Pt6AuMn (Fm-3m)

Pt6AuMn was modelled from Pt6CuSb (Fm-3m; itself a constructed crystal) by replacing Cu by Au, then replacing Sb by Mn.

Method
Our DFT code relaxed the cell in r2SCAN, with our DFT code's soft PAW datasets, plane waves to 500 eV, Gaussian smearing of 0.1 eV. A copy was also relaxed with the hybrid HSE06 (our DFT code) and PBEsol (our DFT code).

Computing times, on virtual CPUs of a shared AMD EPYC server
Method | k-points | One run
r2SCAN (our DFT code) | 9×9×9 | 75 s on 1 CPU
PBEsol (our DFT code) | 9×9×9 | 47 s on 1 CPU
SCAN (VASP) | 9×9×9 | not given
SCAN+rVV10 (VASP) | 9×9×9 | not given
HSE06 (our DFT code) | 7×7×7 | 38 s on 16 CPUs
HISS (our DFT code) | 7×7×7 | 36 s on 16 CPUs
One run is the wall time to compute the 8-atom cell from scratch, at fixed geometry with those k-points, plus any analysis of its bands, orbitals and charges, which differs between methods.

r2SCAN tends to overstate a metal's moments. The formation energy's elemental references include antiferromagnetic fcc Mn. HSE06 tends to make a metal's bands too wide and its moments too large, so a GGA is often nearer to measurement. The density of states is a broadened average over interpolated bands, and can be 20% or more from the value at the Fermi level itself. Bulk Pt6AuMn was computed with parallel spins. At its relaxed geometry under PBEsol, the lower of two antiparallel starts ends about 95 meV per magnetic atom lower, so the moment, gap and stability given are not the ground state's.

Properties
Property | r2SCAN | HSE06 | PBEsol
Formation energy (eV/atom) | −0.211 | −0.262 | −0.094
Spin moment per atom (μB) | 0.69 | 0.83 | 0.61
Volume per atom (Å³) | 15.46 | 15.49 | 15.08
Bulk modulus (GPa) | n/a | 222 | 247
Density of states at E_F (states/eV per atom) | 0.84 | 0.52 | 0.99

It has no band gap in r2SCAN, and the states at the Fermi level are mainly Pt d. It has none in HSE06 or HISS either. With 11×11×11 k-points in place of 9×9×9, r2SCAN gives a density of states at E_F of 0.92 states/eV per atom.

Stability
At 0 K, r2SCAN finds no imaginary vibration at the zone centre.

Structure
The crystal is cubic (Fm-3m). Its primitive cell in POSCAR format:
Pt6AuMn
1.0
0 3.9545 3.9545
3.9545 0 3.9545
3.9545 3.9545 0
Au Mn Pt
1 1 6
Direct
0 0 0
0.5 0.5 0.5
0.5 0 0
0.5 0 0.5
0 0.5 0.5
0 0.5 0
0.5 0.5 0
0 0 0.5